Relaxed structures from a DFT study of these cases:
- solid Zr(C7H13N2)2(NMe2)2 (C7H13N2 has SMILES CN=C(C)C=C(C)[N-]C); molecular crystal, 4 formula units per primitive cell
- gaseous Zr(C7H13N2)2(NMe2)2 (C7H13N2 has SMILES CN=C(C)C=C(C)[N-]C); 4 formula units per primitive cell

They can include metastable forms, forms that only their symmetry keeps from distorting, and reference structures, such as a clean host or a free molecule. Many lattices were held, and may come from another functional.

The crystal (ZrC18H38N6), relaxed in rev-vdW-DF2 with the lattice free:
{"group": "P2_1/c", "cell": {"a": 9.878, "b": 13.181, "c": 17.698, "beta": 112.64}, "sites": [["C", "4e", 0.0126, 0.6152, 0.8119], ["C", "4e", 0.0288, 0.172, 0.8314], ["C", "4e", 0.0463, 0.1303, 0.1327], ["C", "4e", 0.068, 0.0818, 0.6349], ["C", "4e", 0.0685, 0.1204, 0.7729], ["C", "4e", 0.1277, 0.7278, 0.124], ["C", "4e", 0.1487, 0.0405, 0.159], ["C", "4e", 0.1505, 0.1928, 0.9134], ["C", "4e", 0.1808, 0.509, 0.5969], ["C", "4e", 0.1895, 0.0844, 0.2968], ["C", "4e", 0.2194, 0.6492, 0.9358], ["C", "4e", 0.3021, 0.5716, 0.6082], ["C", "4e", 0.3087, 0.6214, 0.311], ["C", "4e", 0.3449, 0.585, 0.5355], ["C", "4e", 0.4092, 0.104, 0.5436], ["C", "4e", 0.4467, 0.1807, 0.1441], ["C", "4e", 0.4488, 0.5328, 0.1369], ["C", "4e", 0.4804, 0.1644, 0.8129], ["H", "4e", 0.0008, 0.1388, 0.0658], ["H", "4e", 0.0114, 0.0176, 0.5952], ["H", "4e", 0.045, 0.6228, 0.3464], ["H", "4e", 0.0543, 0.6609, 0.1101], ["H", "4e", 0.0731, 0.0899, 0.2891], ["H", "4e", 0.0732, 0.1432, 0.5937], ["H", "4e", 0.1044, 0.2008, 0.1604], ["H", "4e", 0.1081, 0.7324, 0.5657], ["H", "4e", 0.1199, 0.1681, 0.9643], ["H", "4e", 0.1215, 0.0184, 0.0347], ["H", "4e", 0.1592, 0.7036, 0.9589], ["H", "4e", 0.1745, 0.2253, 0.4221], ["H", "4e", 0.1807, 0.0587, 0.6725], ["H", "4e", 0.1814, 0.0934, 0.7941], ["H", "4e", 0.1916, 0.6416, 0.2842], ["H", "4e", 0.2234, 0.5758, 0.9669], ["H", "4e", 0.2276, 0.1622, 0.2919], ["H", "4e", 0.2415, 0.7, 0.1481], ["H", "4e", 0.2522, 0.1537, 0.9189], ["H", "4e", 0.253, 0.0566, 0.3591], ["H", "4e", 0.2591, 0.5552, 0.4796], ["H", "4e", 0.2915, 0.1086, 0.5353], ["H", "4e", 0.3294, 0.5644, 0.2703], ["H", "4e", 0.3297, 0.532, 0.1251], ["H", "4e", 0.3311, 0.5826, 0.3704], ["H", "4e", 0.3327, 0.6769, 0.9549], ["H", "4e", 0.3654, 0.6651, 0.5254], ["H", "4e", 0.3731, 0.2462, 0.1355], ["H", "4e", 0.4122, 0.177, 0.7478], ["H", "4e", 0.4134, 0.0533, 0.4944], ["H", "4e", 0.4158, 0.118, 0.8389], ["H", "4e", 0.4177, 0.1436, 0.0834], ["H", "4e", 0.4206, 0.1246, 0.1834], ["H", "4e", 0.4431, 0.1804, 0.5327], ["H", "4e", 0.4472, 0.5431, 0.5452], ["H", "4e", 0.4634, 0.5905, 0.0947], ["H", "4e", 0.4913, 0.0592, 0.3], ["H", "4e", 0.4999, 0.2394, 0.8436], ["N", "4e", 0.1066, 0.7053, 0.6843], ["N", "4e", 0.1546, 0.6403, 0.8467], ["N", "4e", 0.2103, 0.0151, 0.2377], ["N", "4e", 0.383, 0.6145, 0.68], ["N", "4e", 0.4, 0.711, 0.3212], ["N", "4e", 0.4999, 0.067, 0.6247], ["Zr", "4e", 0.3162, 0.6408, 0.786]]}

A free molecule (18 C, 38 H, 6 N and 1 Zr atoms), relaxed in rev-vdW-DF2:
63
pbc="F F F"
H -1.568 -1.581 -3.315
H -3.812 -0.303 1.151
H 1.583 -2.201 -4.08
H -0.003 -2.99 -3.932
H 1.318 -3.386 -2.793
H -3.549 0.887 -1.965
H -3.246 -0.168 -3.378
H -2.695 1.525 -3.381
H -2.725 -3.083 -0.559
H -4.016 -2.375 0.457
H -2.788 -3.445 1.175
H -2.874 1.749 3.561
H -4.094 1.555 2.284
H -2.861 2.846 2.173
H 2.804 -2.349 -1.3
H 3.21 -0.645 -0.991
H 3.028 -1.213 -2.663
H -1.486 2.884 -2.006
H -0.735 2.874 -0.392
H -2.42 2.323 -0.589
H 0.912 -2.812 0.463
H -0.451 -3.328 -0.565
H -0.512 -3.583 1.203
H -0.532 3.145 2.214
H 0.817 2.055 2.61
H -0.642 2.048 3.622
H 3.818 2.669 0.334
H 2.747 2.226 1.691
H 2.431 3.71 0.742
H 1.702 3.473 -1.628
H 1.417 1.829 -2.275
H 3.084 2.39 -1.932
H 3.792 -0.004 2.726
H 3.804 0.068 0.943
H 3.842 -1.513 1.781
H 0.362 -1.206 2.99
H 1.811 -0.676 3.901
H 1.823 -2.239 3.046
C -0.958 -1.022 -2.604
C -2.722 -0.267 1.124
C 0.365 -1.465 -2.446
C -1.508 0.198 -2.142
C -2.074 -1.452 0.701
C -2.127 0.848 1.737
N 1.215 -0.935 -1.557
N -0.898 0.973 -1.252
N -0.755 -1.552 0.588
N -0.808 1.077 1.721
N 1.921 1.879 -0.224
N 1.954 -0.523 1.783
C 0.836 -2.573 -3.36
C -2.822 0.628 -2.752
C -2.954 -2.65 0.429
C -3.042 1.801 2.473
C 2.625 -1.311 -1.639
C -1.417 2.324 -1.056
C -0.184 -2.884 0.412
C -0.278 2.132 2.583
C 2.76 2.649 0.676
C 2.031 2.412 -1.574
C 3.405 -0.49 1.804
C 1.461 -1.189 2.979
Zr 0.677 0.237 0.272
